Relaxed surfaces of Sc7IrBr12 (R-3)

Miller indices refer to the conventional cell with roughly a = 13.8 Å, c = 9.6 Å. A slab's termination, or an adsorbate's site, needn't be the most stable one. Unless it was free, the lattice is the bulk crystal's, which may come from another functional.

A (11-20) slab (24 Br, 2 Ir and 14 Sc atoms), relaxed in r2SCAN+rVV10:
40
Lattice="8.6407 0 0 3.5622 8.9247 0 0 0 29.4641" pbc="T T F"
Br 2.725 4.112 7.519
Br 7.873 5.56 8.546
Br 8.733 1.651 9.105
Sc 10.4 5.91 9.272
Br 4.365 6.936 9.64
Sc 2.61 2.706 9.783
Br 5.316 3.102 10.199
Br 9.692 8.277 10.639
Sc 8.033 3.939 10.704
Sc 0.016 0.01 11.22
Ir 10.424 4.472 11.291
Br 2.566 0.654 11.693
Sc 4.172 5.041 11.798
Br 6.876 5.793 12.346
Br 7.816 1.99 12.782
Sc 9.593 6.323 12.753
Sc 1.771 2.941 13.271
Br 3.55 7.299 13.322
Br 4.368 3.361 14.014
Br 8.747 8.503 14.382
Br 9.557 4.884 15.082
Br 1.733 1.102 15.45
Br 6.114 6.088 16.142
Sc 4.331 1.521 16.193
Br 6.927 2.472 16.682
Sc 8.711 7.064 16.711
Br 11.428 7.594 17.118
Sc 5.491 8.346 17.666
Br 3.536 3.808 17.771
Sc 6.085 4.453 18.244
Ir 7.881 8.915 18.173
Sc 6.709 0.523 18.76
Br 8.612 5.11 18.825
Br 0.786 1.36 19.265
Sc 3.492 1.756 19.681
Br 5.298 6.451 19.824
Sc 7.904 7.477 20.192
Br 6.009 2.811 20.359
Br 10.432 7.827 20.918
Br 3.376 0.35 21.945

A (11-20) slab with CO added as an adsorbate (24 Br, 1 C, 2 Ir, 1 O and 14 Sc atoms), relaxed in r2SCAN+rVV10 with the first 31 atoms held:
42
Lattice="8.6407 0 0 3.5622 8.9247 0 0 0 29.4641" pbc="T T F"
Br 2.725 4.112 6.269
Br 7.873 5.56 7.296
Br 8.733 1.651 7.855
Sc 10.4 5.91 8.022
Br 4.365 6.936 8.39
Sc 2.61 2.706 8.533
Br 5.316 3.102 8.949
Br 9.692 8.277 9.389
Sc 8.033 3.939 9.454
Sc 0.016 0.01 9.97
Ir 10.424 4.472 10.041
Br 2.566 0.654 10.443
Sc 4.172 5.041 10.548
Br 6.876 5.793 11.096
Br 7.816 1.99 11.532
Sc 9.593 6.323 11.503
Sc 1.771 2.941 12.021
Br 3.55 7.299 12.072
Br 4.368 3.361 12.764
Br 8.747 8.503 13.132
Br 9.557 4.884 13.832
Br 1.733 1.102 14.2
Sc 4.331 1.521 14.943
Br 6.114 6.088 14.892
Br 6.927 2.472 15.432
Sc 8.711 7.064 15.461
Br 11.428 7.594 15.868
Sc 5.491 8.346 16.416
Br 3.536 3.808 16.521
Ir 7.881 8.915 16.923
Sc 6.085 4.453 16.994
Sc 6.708 0.521 17.516
Br 8.617 5.11 17.53
Br 0.79 1.366 17.999
Sc 3.495 1.753 18.431
Br 5.271 6.461 18.539
Sc 7.901 7.451 18.987
Br 6.015 2.822 19.112
Br 10.468 7.866 19.664
Br 3.366 0.409 20.702
C 7.882 5.964 20.868
O 7.91 5.276 21.763
